Relaxed point defects in BiSc2YS6 (R3)

Each is one defect in a periodic cell, named by the atoms that it adds and removes. Nearby atoms may have rearranged, and its site needn't be the most stable one. Unless it was free, the lattice is the bulk crystal's, which may come from another functional.

One S vacancy (Bi5S29Sc10Y5, charge +2), loosely relaxed in r2SCAN:
49
Lattice="0 -7.787 -5.9601 10.1156 -5.8402 0 -3.3719 -9.7337 5.9601" pbc="T T T"
Bi 3.437 -9.715 -5.478
S 7.995 -13.277 -4.485
S 4.739 -11.952 -4.457
S 0.845 -9.855 -4.401
Sc 0.03 -7.835 -3.16
Sc 3.316 -13.626 -3.134
Y 6.739 -11.747 -2.579
Y -0.053 -11.668 -2.479
Y 3.387 -5.94 -2.539
S 2.163 -15.298 -1.456
S -1.344 -13.839 -1.491
S 5.372 -13.809 -1.483
S 5.669 -9.491 -1.494
S -1.198 -9.435 -1.476
S 5.888 -5.923 -1.496
S 5.969 -17.584 -1.448
S 9.27 -11.826 -1.365
S 2.437 -11.742 -1.372
S 2.052 -8.023 -1.448
S 8.792 -7.908 -1.399
S 2.181 -3.77 -1.382
Sc 3.577 -9.732 -0.298
Sc -0.025 -15.583 -0.167
Sc 6.751 -15.519 -0.157
Sc -0.037 -3.843 -0.07
Bi -0.053 -7.688 0.435
Bi 6.785 -19.493 0.457
Bi 3.332 -13.637 0.476
Bi 6.756 -7.703 0.46
S 4.187 -19.585 1.52
S 1.255 -17.201 1.493
S -1.994 -15.854 1.515
S 4.781 -15.814 1.52
S 0.764 -13.729 1.535
S 7.511 -13.651 1.477
S -2.102 -11.308 1.515
S 8.082 -9.919 1.54
S 3.935 -7.966 1.541
S 4.408 -11.295 1.588
S 1.133 -5.495 1.567
Sc 3.435 -17.509 2.798
Sc 6.713 -11.653 2.793
Sc -0.2 -11.928 3.002
Y 6.768 -15.525 3.424
Y 3.518 -9.676 3.618
S 2.029 -11.818 4.418
S -0.806 -9.832 4.403
S 5.562 -13.316 4.474
Sc 3.364 -13.6 5.756

One S vacancy (Bi5S29Sc10Y5, charge -2), loosely relaxed in r2SCAN:
49
Lattice="0 -7.787 -5.9601 10.1156 -5.8402 0 -3.3719 -9.7337 5.9601" pbc="T T T"
Bi 3.235 -9.683 -5.454
S 4.717 -11.887 -4.453
S 7.961 -13.295 -4.404
S 0.686 -9.781 -4.445
Sc 3.271 -13.585 -3.219
Sc 0.048 -7.729 -2.926
Y 0.017 -11.699 -2.578
Y 3.386 -5.774 -2.58
Y 6.749 -11.665 -2.539
S 2.226 -7.942 -1.725
S 2.137 -15.343 -1.565
S 5.887 -17.545 -1.498
S -1.361 -13.786 -1.473
S 5.431 -13.825 -1.518
S 2.5 -11.756 -1.465
S 9.181 -11.722 -1.506
S 5.593 -9.445 -1.493
S 8.779 -7.924 -1.456
S 5.873 -5.877 -1.491
S 2.17 -3.592 -1.448
S -0.881 -9.567 -1.141
Sc -0.04 -15.539 -0.153
Sc 3.339 -9.619 -0.233
Sc 6.825 -15.486 -0.122
Sc -0.026 -4.004 -0.14
Bi 6.725 -19.437 0.447
Bi 3.384 -13.623 0.383
Bi 6.773 -7.741 0.443
Bi 0.632 -9.137 1.191
S 4.129 -19.537 1.495
S 1.236 -17.12 1.461
S -2.027 -15.751 1.532
S 4.722 -15.84 1.468
S 7.44 -13.688 1.531
S 0.792 -13.635 1.475
S 4.493 -11.339 1.483
S 8.069 -9.926 1.543
S 4.136 -7.885 1.512
S 1.179 -5.49 1.516
S -2.244 -11.363 1.565
Sc 3.362 -17.504 2.815
Sc 6.712 -11.713 2.775
Sc -0.054 -11.623 2.851
Y 6.666 -15.495 3.395
Y 3.445 -9.741 3.41
S 5.493 -13.322 4.492
S 2.011 -11.779 4.467
S -0.973 -9.797 4.569
Sc 3.316 -13.583 5.815

One S vacancy (Bi5S29Sc10Y5, charge -1, atomic moments summing to 0.7 μB), loosely relaxed in r2SCAN:
49
Lattice="0 -7.787 -5.9601 10.1156 -5.8402 0 -3.3719 -9.7337 5.9601" pbc="T T T"
Bi 3.279 -9.696 -5.48
S 4.715 -11.879 -4.459
S 7.959 -13.295 -4.422
S 0.733 -9.792 -4.445
Sc 3.283 -13.585 -3.206
Sc 0.022 -7.735 -2.967
Y 0.018 -11.704 -2.585
Y 6.759 -11.669 -2.547
Y 3.363 -5.827 -2.544
S 2.14 -7.962 -1.57
S 5.902 -17.555 -1.473
S 2.151 -15.32 -1.519
S -1.353 -13.788 -1.462
S 5.419 -13.814 -1.516
S 9.193 -11.719 -1.519
S 5.582 -9.452 -1.489
S 5.868 -5.886 -1.485
S 2.169 -3.598 -1.484
S 2.485 -11.766 -1.446
S 8.774 -7.92 -1.441
S -0.961 -9.538 -1.225
Sc 3.405 -9.694 -0.228
Sc -0.032 -15.547 -0.145
Sc 6.787 -15.481 -0.126
Sc -0.037 -4.001 -0.144
Bi 3.378 -13.638 0.404
Bi 6.77 -7.734 0.447
Bi 6.739 -19.444 0.46
Bi 0.512 -8.851 0.987
S 4.131 -19.535 1.488
S 1.207 -17.155 1.501
S -2.013 -15.795 1.525
S 4.728 -15.843 1.486
S 0.8 -13.669 1.504
S 7.442 -13.687 1.529
S -2.181 -11.325 1.545
S 4.461 -11.33 1.53
S 8.075 -9.929 1.538
S 4.083 -7.904 1.513
S 1.185 -5.516 1.512
Sc 3.373 -17.506 2.817
Sc 6.722 -11.706 2.787
Sc -0.056 -11.686 2.861
Y 6.695 -15.501 3.404
Y 3.461 -9.701 3.463
S 2.028 -11.78 4.44
S 5.527 -13.321 4.516
S -0.897 -9.776 4.477
Sc 3.326 -13.584 5.803

One S vacancy (Bi5S29Sc10Y5, charge -3, atomic moments summing to 0.7 μB), loosely relaxed in r2SCAN:
49
Lattice="0 -7.787 -5.9601 10.1156 -5.8402 0 -3.3719 -9.7337 5.9601" pbc="T T T"
Bi 3.249 -9.692 -5.439
S 0.7 -9.774 -4.469
S 7.951 -13.248 -4.443
S 4.716 -11.88 -4.429
Sc 3.257 -13.567 -3.195
Sc 0.005 -7.753 -2.938
Y -0.022 -11.663 -2.594
Y 3.364 -5.816 -2.567
Y 6.756 -11.655 -2.537
S 2.172 -7.954 -1.669
S 5.857 -17.575 -1.493
S 2.165 -15.297 -1.497
S -1.346 -13.783 -1.469
S 5.396 -13.78 -1.498
S 9.193 -11.691 -1.537
S -1.199 -9.514 -1.543
S 5.603 -9.437 -1.486
S 8.81 -7.911 -1.482
S 5.861 -5.88 -1.478
S 2.46 -11.72 -1.441
S 2.19 -3.63 -1.416
Sc 6.836 -15.483 -0.181
Sc 3.363 -9.594 -0.193
Sc -0.042 -15.537 -0.139
Sc -0.027 -4.003 -0.146
Bi 6.732 -19.413 0.434
Bi 3.373 -13.605 0.403
Bi 6.791 -7.729 0.469
Bi 0.877 -9.347 1.384
S 4.131 -19.524 1.501
S 1.231 -17.135 1.479
S -2.022 -15.754 1.529
S 4.708 -15.835 1.463
S 0.788 -13.662 1.508
S 7.48 -13.692 1.513
S -2.202 -11.351 1.524
S 4.538 -11.319 1.486
S 8.064 -9.968 1.495
S 4.214 -7.832 1.526
S 1.164 -5.497 1.528
Sc 3.382 -17.495 2.828
Sc 6.705 -11.72 2.769
Sc -0.03 -11.653 2.908
Y 6.69 -15.49 3.347
Y 3.366 -9.737 3.38
S 5.507 -13.341 4.483
S 2.03 -11.804 4.522
S -0.992 -9.81 4.595
Sc 3.327 -13.586 5.818

One Y vacancy (Bi5S30Sc10Y4, charge -3), loosely relaxed in r2SCAN:
49
Lattice="0 -7.787 -5.9601 10.1156 -5.8402 0 -3.3719 -9.7337 5.9601" pbc="T T T"
Bi 3.347 -9.721 -5.583
S 7.988 -13.287 -4.406
S 4.748 -11.904 -4.419
S 0.786 -9.823 -4.413
Sc 3.399 -13.624 -3.136
Sc 0.095 -7.729 -3.098
Y -0.025 -11.696 -2.546
Y 6.75 -11.666 -2.538
S 5.853 -17.59 -1.484
S 2.196 -15.286 -1.476
S -1.314 -13.818 -1.457
S 5.461 -13.794 -1.485
S 2.504 -11.749 -1.482
S -1.202 -9.487 -1.458
S 5.554 -9.485 -1.451
S 8.803 -7.996 -1.461
S 2.184 -3.616 -1.483
S 9.233 -11.765 -1.45
S 2.036 -7.953 -1.418
S 5.873 -5.95 -1.434
Sc 3.323 -9.677 -0.159
Sc 0.1 -3.886 -0.186
Sc 6.718 -15.578 -0.142
Sc 0.022 -15.582 0.031
Bi 0.087 -7.827 0.407
Bi 6.757 -7.688 0.383
Bi 6.758 -19.551 0.473
Bi 3.295 -13.597 0.464
S 1.244 -17.244 1.45
S 4.173 -19.575 1.541
S -2.029 -15.784 1.515
S 4.722 -15.817 1.541
S 0.852 -13.685 1.498
S 7.5 -13.746 1.54
S -2.167 -11.357 1.527
S 4.562 -11.336 1.547
S 8.144 -10.013 1.522
S 4.172 -7.879 1.538
S 1.239 -5.518 1.539
S 1.37 -9.988 1.556
Sc 3.266 -17.484 2.818
Sc 6.768 -11.671 2.815
Sc -0.016 -11.777 2.856
Y 6.747 -15.598 3.427
Y 3.366 -9.718 3.444
S 5.566 -13.375 4.495
S 2.079 -11.883 4.484
S -0.85 -9.771 4.479
Sc 3.353 -13.706 5.797

One Sc vacancy (Bi5S30Sc9Y5, charge -3), loosely relaxed in r2SCAN:
49
Lattice="0 -7.787 -5.9601 10.1156 -5.8402 0 -3.3719 -9.7337 5.9601" pbc="T T T"
Bi 3.239 -9.75 -5.46
S 7.921 -13.277 -4.496
S 0.793 -9.814 -4.468
S 4.685 -11.902 -4.422
Sc 3.335 -13.633 -3.138
Y 6.809 -11.742 -2.561
Y 0.04 -11.569 -2.57
Y 3.269 -5.874 -2.578
S 5.843 -17.602 -1.459
S 5.431 -13.809 -1.456
S -1.285 -13.74 -1.466
S 5.579 -9.54 -1.49
S 8.792 -7.934 -1.463
S 5.801 -5.928 -1.493
S 2.21 -3.627 -1.476
S 2.216 -15.322 -1.432
S 2.507 -11.777 -1.437
S 9.224 -11.638 -1.424
S -1.273 -9.556 -1.423
S 2.164 -8.003 -1.421
Sc 6.756 -15.605 -0.129
Sc -0.047 -15.539 -0.123
Sc 3.404 -9.709 -0.142
Sc 0.023 -3.87 -0.102
Bi -0.015 -7.769 0.121
Bi 6.817 -19.547 0.49
Bi 3.399 -13.63 0.463
Bi 6.786 -7.664 0.482
S 4.168 -19.583 1.528
S 1.192 -17.19 1.527
S -1.982 -15.802 1.465
S 0.84 -13.709 1.544
S 7.536 -13.724 1.537
S 4.615 -11.351 1.542
S 1.387 -9.952 1.524
S 4.718 -15.839 1.561
S -2.181 -11.395 1.599
S 8.108 -9.893 1.595
S 4.218 -7.881 1.58
S 1.182 -5.553 1.557
Sc 3.336 -17.564 2.848
Sc 6.777 -11.662 2.833
Sc 0.06 -11.642 2.832
Y 6.743 -15.556 3.434
Y 3.37 -9.747 3.427
S 5.569 -13.361 4.488
S 2.078 -11.855 4.481
S -0.867 -9.791 4.47
Sc 3.352 -13.675 5.828

One Bi vacancy (Bi4S30Sc10Y5, charge -3), relaxed in r2SCAN:
49
Lattice="0 -7.787 -5.9601 10.1156 -5.8402 0 -3.3719 -9.7337 5.9601" pbc="T T T"
Bi 3.282 -9.741 -5.49
S 0.739 -9.786 -4.463
S 7.946 -13.287 -4.415
S 4.731 -11.899 -4.41
Sc 3.271 -13.603 -3.177
Sc -0.004 -7.787 -2.922
Y 0.019 -11.682 -2.597
Y 6.763 -11.669 -2.506
Y 3.348 -5.87 -2.535
S 5.867 -17.617 -1.457
S 5.421 -13.807 -1.476
S 9.216 -11.7 -1.539
S -1.192 -9.545 -1.546
S 2.109 -7.963 -1.521
S 8.808 -7.947 -1.455
S 5.857 -5.916 -1.453
S 2.214 -3.623 -1.478
S 2.208 -15.322 -1.449
S -1.312 -13.791 -1.439
S 2.496 -11.766 -1.443
S 5.558 -9.469 -1.442
Sc 6.871 -15.517 -0.167
Sc -0.003 -15.571 -0.133
Sc 3.256 -9.659 -0.123
Sc 0.023 -4.021 -0.147
Bi 3.413 -13.623 0.441
Bi 6.756 -19.449 0.453
Bi 6.783 -7.796 0.47
S 4.143 -19.549 1.522
S 1.22 -17.195 1.518
S 4.733 -15.861 1.504
S -1.995 -15.818 1.524
S 0.819 -13.734 1.538
S 7.545 -13.743 1.543
S -2.147 -11.368 1.535
S 4.61 -11.338 1.514
S 8.103 -10.012 1.493
S 4.193 -7.871 1.545
S 1.194 -5.525 1.523
S 1.373 -9.939 1.558
Sc 3.381 -17.52 2.849
Sc 6.759 -11.759 2.787
Sc 0.083 -11.613 2.791
Y 6.739 -15.539 3.369
Y 3.355 -9.755 3.389
S 5.555 -13.382 4.52
S 2.056 -11.854 4.53
S -0.889 -9.819 4.508
Sc 3.361 -13.636 5.852

One interstitial S atom (Bi5S31Sc10Y5, charge -2), loosely relaxed in r2SCAN:
51
Lattice="0 -7.787 -5.9601 10.1156 -5.8402 0 -3.3719 -9.7337 5.9601" pbc="T T T"
Bi 3.148 -9.727 -5.286
S 0.329 -9.66 -4.921
S 7.971 -13.304 -4.401
S 4.715 -11.935 -4.444
Sc 3.424 -13.696 -3.088
Sc 0.294 -7.88 -3.028
S 2.25 -9.62 -2.758
Y 0.196 -11.461 -2.654
Y 6.727 -11.718 -2.564
Y 3.468 -5.754 -2.57
S 8.734 -8.122 -1.656
S 5.895 -17.632 -1.47
S 2.264 -15.402 -1.457
S -1.242 -13.709 -1.475
S 9.202 -11.83 -1.462
S 5.591 -9.491 -1.478
S 5.95 -5.932 -1.515
S 2.196 -3.611 -1.508
S 5.48 -13.85 -1.425
S -1.078 -9.433 -1.378
S 2.541 -12.032 -1.238
S 2.095 -7.382 -0.986
Sc 3.272 -9.654 -0.379
Sc -0.014 -3.959 -0.252
Sc 0.032 -15.538 -0.202
Sc 6.801 -15.623 -0.135
Bi 6.818 -19.48 0.431
Bi 6.835 -7.8 0.435
Bi 3.434 -13.678 0.558
Bi -0.045 -7.691 0.595
S 4.193 -19.626 1.493
S 1.224 -17.171 1.469
S 4.83 -15.979 1.497
S -1.924 -15.819 1.528
S 0.823 -13.669 1.503
S -2.094 -11.371 1.532
S 4.63 -11.36 1.479
S 8.141 -10.016 1.531
S 1.384 -9.945 1.483
S 4.276 -7.917 1.55
S 7.465 -13.776 1.571
S 1.262 -5.401 1.583
Sc 3.357 -17.584 2.754
Sc 6.76 -11.687 2.831
Sc 0.061 -11.645 2.897
Y 3.4 -9.8 3.351
Y 6.727 -15.669 3.458
S 5.608 -13.406 4.507
S 2.072 -11.846 4.519
S -0.871 -9.768 4.466
Sc 3.381 -13.649 5.817

One interstitial S atom (Bi5S31Sc10Y5, charge -1, atomic moments summing to 0.7 μB), relaxed in r2SCAN:
51
Lattice="0 -7.787 -5.9601 10.1156 -5.8402 0 -3.3719 -9.7337 5.9601" pbc="T T T"
Bi 3.243 -9.7 -5.386
S 0.442 -9.747 -4.848
S 7.979 -13.322 -4.414
S 4.715 -11.928 -4.442
Sc 3.417 -13.703 -3.117
Sc 0.178 -7.826 -3.07
S 2.219 -9.335 -2.658
Y 6.719 -11.721 -2.56
Y 0.184 -11.485 -2.635
Y 3.504 -5.737 -2.609
S 8.759 -8.096 -1.602
S 5.883 -17.634 -1.46
S 2.247 -15.391 -1.477
S -1.243 -13.7 -1.49
S 9.195 -11.846 -1.458
S 5.581 -9.492 -1.482
S 5.953 -5.938 -1.502
S 2.22 -3.63 -1.49
S 5.473 -13.863 -1.445
S -1.105 -9.446 -1.397
S 2.547 -11.999 -1.313
S 2.148 -7.451 -1.01
Sc 3.317 -9.7 -0.29
Sc -0.003 -3.986 -0.251
Sc 0.024 -15.526 -0.214
Sc 6.785 -15.631 -0.141
Bi 6.814 -19.483 0.434
Bi 6.824 -7.821 0.443
Bi 3.436 -13.693 0.505
Bi -0.107 -7.756 0.605
S 1.266 -17.145 1.446
S 4.205 -19.626 1.508
S 4.817 -15.944 1.511
S -1.927 -15.814 1.533
S 0.826 -13.658 1.478
S -2.115 -11.369 1.539
S 4.608 -11.376 1.489
S 1.375 -9.968 1.498
S 8.145 -10.015 1.533
S 7.465 -13.768 1.568
S 4.271 -7.942 1.561
S 1.249 -5.458 1.553
Sc 3.375 -17.58 2.773
Sc 6.756 -11.667 2.837
Sc 0.037 -11.659 2.875
Y 3.392 -9.801 3.379
Y 6.724 -15.657 3.464
S 5.601 -13.394 4.506
S 2.047 -11.85 4.54
S -0.866 -9.783 4.477
Sc 3.387 -13.649 5.818

One interstitial Y atom (Bi5S30Sc10Y6, charge +3), loosely relaxed in r2SCAN:
51
Lattice="0 -7.787 -5.9601 10.1156 -5.8402 0 -3.3719 -9.7337 5.9601" pbc="T T T"
S 7.968 -13.302 -4.422
S 4.69 -11.835 -4.361
S 0.912 -9.837 -4.365
Sc 3.345 -13.626 -3.077
Y 3.378 -9.739 -3.099
Sc 0.03 -7.779 -3.105
Y -0.076 -11.71 -2.484
Y 6.808 -11.714 -2.487
Y 3.399 -5.797 -2.536
S 2.044 -3.593 -1.689
S 9.312 -11.753 -1.464
S -1.157 -9.44 -1.461
S 5.898 -17.619 -1.43
S 2.189 -15.261 -1.389
S -1.347 -13.845 -1.449
S 5.407 -13.766 -1.433
S 2.461 -11.659 -1.401
S 5.517 -9.542 -1.416
S 2.16 -7.968 -1.424
S 8.78 -7.969 -1.408
S 5.858 -5.944 -1.413
Sc -0.039 -15.56 -0.158
Sc 6.755 -15.557 -0.203
Sc -0.033 -3.918 -0.102
Sc 3.406 -9.709 0.185
Bi 6.711 -19.503 0.478
Bi 3.444 -13.685 0.532
Bi -0.106 -7.745 0.53
Bi 6.789 -7.718 0.541
S 4.134 -19.574 1.532
S -1.982 -15.854 1.522
S 4.725 -15.842 1.517
S 0.824 -13.776 1.47
S 7.505 -13.716 1.522
S -2.219 -11.339 1.459
S 8.112 -9.961 1.541
S 1.205 -5.496 1.549
S 1.182 -17.3 1.582
S 1.373 -9.844 1.62
S 4.54 -11.361 1.667
S 4.232 -7.863 1.676
Sc -0.023 -11.681 2.518
Sc 3.405 -17.525 2.873
Sc 6.74 -11.663 2.863
Y 6.707 -15.594 3.422
Y 3.386 -9.687 3.6
S 2.087 -12.005 4.28
S -0.809 -9.751 4.291
S 5.563 -13.387 4.508
Sc 3.416 -13.647 5.816
Bi 0.01 -11.698 5.754

One interstitial Y atom (Bi5S30Sc10Y6, charge +2, atomic moments summing to 0.7 μB), loosely relaxed in r2SCAN:
51
Lattice="0 -7.787 -5.9601 10.1156 -5.8402 0 -3.3719 -9.7337 5.9601" pbc="T T T"
S 7.974 -13.3 -4.423
S 4.697 -11.859 -4.366
S 0.891 -9.835 -4.367
Sc 3.348 -13.622 -3.075
Y 3.386 -9.742 -3.075
Sc 0.032 -7.782 -3.094
Y 3.396 -5.8 -2.552
Y -0.067 -11.702 -2.498
Y 6.794 -11.718 -2.501
S 2.016 -3.65 -1.675
S -1.159 -9.45 -1.454
S 5.889 -17.617 -1.426
S 2.198 -15.288 -1.393
S -1.344 -13.818 -1.442
S 5.407 -13.771 -1.423
S 9.276 -11.774 -1.447
S 2.45 -11.694 -1.412
S 5.554 -9.535 -1.422
S 8.789 -7.959 -1.403
S 2.142 -7.948 -1.432
S 5.855 -5.943 -1.411
Sc -0.033 -15.553 -0.162
Sc 6.752 -15.562 -0.189
Sc -0.025 -3.926 -0.116
Sc 3.402 -9.709 0.124
Bi 6.726 -19.491 0.488
Bi 3.432 -13.682 0.534
Bi -0.105 -7.758 0.536
Bi 6.788 -7.71 0.546
S 4.145 -19.574 1.543
S -1.987 -15.863 1.513
S 4.724 -15.837 1.522
S 0.812 -13.754 1.482
S 7.504 -13.709 1.518
S -2.208 -11.337 1.482
S 8.109 -9.96 1.542
S 1.192 -17.288 1.566
S 4.569 -11.367 1.629
S 1.367 -9.886 1.588
S 4.228 -7.854 1.65
S 1.2 -5.506 1.551
Sc -0.017 -11.668 2.614
Sc 3.393 -17.528 2.88
Sc 6.741 -11.659 2.864
Y 6.703 -15.587 3.423
Y 3.39 -9.697 3.536
S 2.141 -11.997 4.3
S -0.838 -9.688 4.288
S 5.577 -13.381 4.515
Sc 3.413 -13.63 5.808
Bi -0.003 -11.687 5.79

One interstitial Sc atom (Bi5S30Sc11Y5, charge +3), loosely relaxed in r2SCAN:
51
Lattice="0 -7.787 -5.9601 10.1156 -5.8402 0 -3.3719 -9.7337 5.9601" pbc="T T T"
Bi 3.263 -9.759 -5.47
S 7.972 -13.189 -4.431
S 4.748 -11.865 -4.42
S 0.798 -9.862 -4.385
Sc 3.408 -13.624 -3.219
Sc -0.016 -7.772 -3.134
Sc 6.8 -7.737 -2.726
Y -0.031 -11.687 -2.477
Y 6.71 -11.708 -2.468
Y 3.393 -5.789 -2.485
S 5.407 -13.883 -1.528
S -1.337 -13.841 -1.459
S 2.51 -11.866 -1.525
S 9.244 -11.74 -1.469
S -1.253 -9.459 -1.522
S 2.013 -7.931 -1.523
S 5.596 -17.627 -1.387
S 2.337 -15.565 -1.377
S 5.636 -9.471 -1.375
S 5.86 -5.85 -1.364
S 2.224 -3.588 -1.441
S 8.854 -7.892 -1.296
Sc 3.331 -9.734 -0.394
Sc 6.747 -15.591 -0.176
Sc 0.032 -15.573 -0.139
Sc 0.007 -3.937 -0.085
Sc 3.386 -17.542 0.105
Bi 3.4 -13.555 0.429
Bi -0.06 -7.775 0.412
Bi 6.858 -19.569 0.473
Bi 6.788 -7.741 0.636
S 4.689 -11.348 1.313
S 1.307 -10.087 1.276
S 4.083 -7.798 1.286
S -1.924 -15.854 1.518
S 7.472 -13.753 1.502
S 0.837 -13.721 1.548
S -2.18 -11.375 1.521
S 4.184 -19.445 1.607
S 1.326 -17.219 1.593
S 4.678 -15.874 1.571
S 8.088 -9.975 1.597
S 1.159 -5.564 1.58
Sc 6.713 -11.737 2.818
Sc -0.02 -11.645 2.78
Y 3.352 -9.731 2.911
Y 6.802 -15.577 3.466
S 5.569 -13.374 4.491
S -0.814 -9.804 4.476
S 2.204 -11.615 4.594
Sc 3.396 -13.574 5.834

One interstitial Sc atom (Bi5S30Sc11Y5, charge +2, atomic moments summing to 0.7 μB), loosely relaxed in r2SCAN:
51
Lattice="0 -7.787 -5.9601 10.1156 -5.8402 0 -3.3719 -9.7337 5.9601" pbc="T T T"
Bi 3.268 -9.765 -5.475
S 7.963 -13.223 -4.425
S 4.742 -11.873 -4.419
S 0.789 -9.857 -4.389
Sc 3.4 -13.632 -3.2
Sc -0.02 -7.772 -3.131
Sc 6.782 -7.75 -2.857
Y -0.03 -11.688 -2.482
Y 6.717 -11.699 -2.484
Y 3.396 -5.8 -2.484
S 5.411 -13.864 -1.519
S -1.324 -13.84 -1.455
S 2.509 -11.839 -1.519
S 9.241 -11.745 -1.463
S -1.239 -9.462 -1.508
S 2.023 -7.943 -1.526
S 5.65 -17.626 -1.392
S 2.31 -15.516 -1.386
S 5.628 -9.473 -1.391
S 5.871 -5.858 -1.391
S 2.213 -3.601 -1.442
S 8.845 -7.909 -1.336
Sc 3.347 -9.726 -0.342
Sc 6.737 -15.593 -0.162
Sc 0.036 -15.583 -0.13
Sc -0.007 -3.924 -0.094
Sc 3.386 -17.529 0.107
Bi 3.398 -13.551 0.426
Bi -0.046 -7.783 0.421
Bi 6.851 -19.559 0.471
Bi 6.779 -7.745 0.558
S 4.682 -11.347 1.346
S 1.319 -10.078 1.317
S 4.089 -7.804 1.319
S -1.943 -15.839 1.529
S 7.507 -13.745 1.512
S -2.174 -11.371 1.527
S 4.202 -19.498 1.59
S 1.268 -17.218 1.585
S 4.711 -15.823 1.557
S 0.832 -13.722 1.553
S 8.089 -9.969 1.595
S 1.163 -5.553 1.577
Sc 6.721 -11.726 2.822
Sc -0.005 -11.647 2.799
Y 3.362 -9.73 3.001
Y 6.793 -15.579 3.458
S 5.573 -13.374 4.491
S -0.828 -9.806 4.482
S 2.169 -11.654 4.585
Sc 3.389 -13.579 5.833

One interstitial Bi atom (Bi6S30Sc10Y5, charge +3), loosely relaxed in r2SCAN:
51
Lattice="0 -7.787 -5.9601 10.1156 -5.8402 0 -3.3719 -9.7337 5.9601" pbc="T T T"
S 7.992 -13.301 -4.435
S 4.707 -11.925 -4.401
S 0.852 -9.819 -4.387
Sc 3.348 -13.65 -3.08
Sc 0.025 -7.766 -3.11
Bi 3.381 -9.737 -3.022
Y 3.436 -5.776 -2.573
Y -0.096 -11.695 -2.505
Y 6.796 -11.733 -2.517
S 2.052 -3.598 -1.695
S -1.355 -13.836 -1.46
S 9.294 -11.756 -1.461
S -1.153 -9.433 -1.454
S 5.899 -17.619 -1.429
S 2.194 -15.267 -1.387
S 5.403 -13.766 -1.424
S 2.437 -11.681 -1.381
S 5.552 -9.54 -1.386
S 8.784 -7.97 -1.397
S 2.163 -7.926 -1.401
S 5.876 -5.946 -1.429
Sc -0.042 -15.56 -0.173
Sc 6.761 -15.559 -0.203
Sc -0.02 -3.922 -0.117
Sc 3.396 -9.707 0.203
Bi 6.715 -19.504 0.475
Bi 3.447 -13.706 0.548
Bi -0.129 -7.732 0.541
Bi 6.81 -7.714 0.541
S 0.813 -13.742 1.433
S 4.123 -19.578 1.526
S 1.235 -17.245 1.533
S -1.969 -15.857 1.518
S 4.738 -15.849 1.518
S 7.496 -13.712 1.522
S -2.224 -11.338 1.465
S 8.096 -9.958 1.515
S 1.368 -9.827 1.633
S 1.202 -5.488 1.554
S 4.522 -11.37 1.674
S 4.245 -7.89 1.698
Sc -0.028 -11.673 2.53
Sc 3.408 -17.524 2.865
Sc 6.729 -11.656 2.859
Y 6.712 -15.591 3.429
Y 3.377 -9.706 3.619
S 2.076 -12.018 4.27
S -0.813 -9.756 4.296
S 5.563 -13.382 4.505
Sc 3.407 -13.641 5.803
Bi 0.014 -11.709 5.784

One interstitial Bi atom (Bi6S30Sc10Y5, charge +2, atomic moments summing to 0.7 μB), loosely relaxed in r2SCAN:
51
Lattice="0 -7.787 -5.9601 10.1156 -5.8402 0 -3.3719 -9.7337 5.9601" pbc="T T T"
S 8.006 -13.279 -4.427
S 4.725 -11.946 -4.402
S 0.801 -9.822 -4.367
Sc 3.342 -13.683 -3.093
Sc 0.025 -7.742 -3.098
Bi 3.364 -9.737 -2.927
Y 3.434 -5.754 -2.566
Y -0.115 -11.7 -2.494
Y 6.795 -11.736 -2.516
S 2.079 -3.594 -1.643
S -1.36 -13.852 -1.471
S -1.167 -9.425 -1.451
S 5.877 -17.622 -1.443
S 2.206 -15.325 -1.402
S 5.398 -13.782 -1.434
S 2.381 -11.813 -1.368
S 9.269 -11.738 -1.45
S 5.679 -9.517 -1.367
S 8.815 -7.939 -1.384
S 2.087 -7.815 -1.377
S 5.883 -5.939 -1.425
Sc -0.023 -15.563 -0.169
Sc 6.752 -15.569 -0.199
Sc -0.014 -3.908 -0.107
Sc 3.388 -9.722 0.035
Bi 6.719 -19.499 0.465
Bi 3.426 -13.714 0.531
Bi -0.111 -7.727 0.542
Bi 6.813 -7.719 0.547
S 0.798 -13.723 1.441
S 4.134 -19.574 1.531
S 4.758 -15.854 1.526
S -1.966 -15.847 1.512
S 7.486 -13.713 1.513
S -2.207 -11.341 1.468
S 8.09 -9.973 1.52
S 1.249 -17.211 1.563
S 4.547 -11.381 1.589
S 1.356 -9.868 1.562
S 4.219 -7.881 1.613
S 1.192 -5.486 1.559
Sc -0.016 -11.656 2.586
Sc 6.705 -11.666 2.843
Sc 3.433 -17.518 2.876
Y 6.734 -15.579 3.426
Y 3.38 -9.724 3.483
S 2.079 -11.989 4.309
S -0.815 -9.764 4.341
S 5.56 -13.384 4.504
Sc 3.405 -13.637 5.814
Bi 0.024 -11.707 5.908

S in place of one Y atom (Bi5S31Sc10Y4, charge +1), loosely relaxed in r2SCAN:
50
Lattice="0 -7.787 -5.9601 10.1156 -5.8402 0 -3.3719 -9.7337 5.9601" pbc="T T T"
Bi 3.269 -9.94 -5.496
S 8.068 -13.185 -4.458
S 4.757 -11.993 -4.435
S 0.762 -9.839 -4.427
Sc 3.355 -13.668 -3.161
Sc 0.017 -7.848 -3.011
Y 6.772 -11.625 -2.56
Y 0.007 -11.693 -2.541
S 2.231 -15.372 -1.461
S 2.515 -11.798 -1.483
S -1.19 -9.501 -1.452
S 2.053 -7.975 -1.457
S 5.871 -17.615 -1.413
S -1.333 -13.752 -1.399
S 5.429 -13.79 -1.427
S 9.239 -11.791 -1.437
S 5.595 -9.441 -1.443
S 8.805 -7.951 -1.433
S 5.861 -5.909 -1.449
S 2.207 -3.631 -1.386
Sc 0.009 -15.556 -0.363
Sc 3.359 -9.71 -0.209
Sc 6.784 -15.546 -0.093
Sc -0.008 -3.925 -0.141
Bi 3.53 -13.583 0.421
Bi 0.108 -7.836 0.437
Bi 6.729 -7.685 0.449
Bi 6.581 -19.338 0.456
S 4.028 -19.445 1.486
S 4.75 -15.799 1.524
S 4.646 -11.352 1.484
S 1.361 -10.137 1.491
S 8.117 -9.955 1.544
S 4.153 -7.932 1.546
S 1.209 -5.528 1.532
S 7.575 -13.733 1.558
S -2.193 -11.353 1.566
S 1.11 -17.022 1.652
S -1.814 -15.799 1.664
S 0.717 -13.885 1.669
S 0.02 -15.599 2.732
Sc 6.793 -11.679 2.793
Sc -0.081 -11.658 2.949
Sc 3.421 -17.436 2.957
Y 6.704 -15.529 3.45
Y 3.351 -9.809 3.384
S 5.565 -13.319 4.497
S 2.012 -11.853 4.513
S -0.928 -9.817 4.545
Sc 3.35 -13.658 5.759
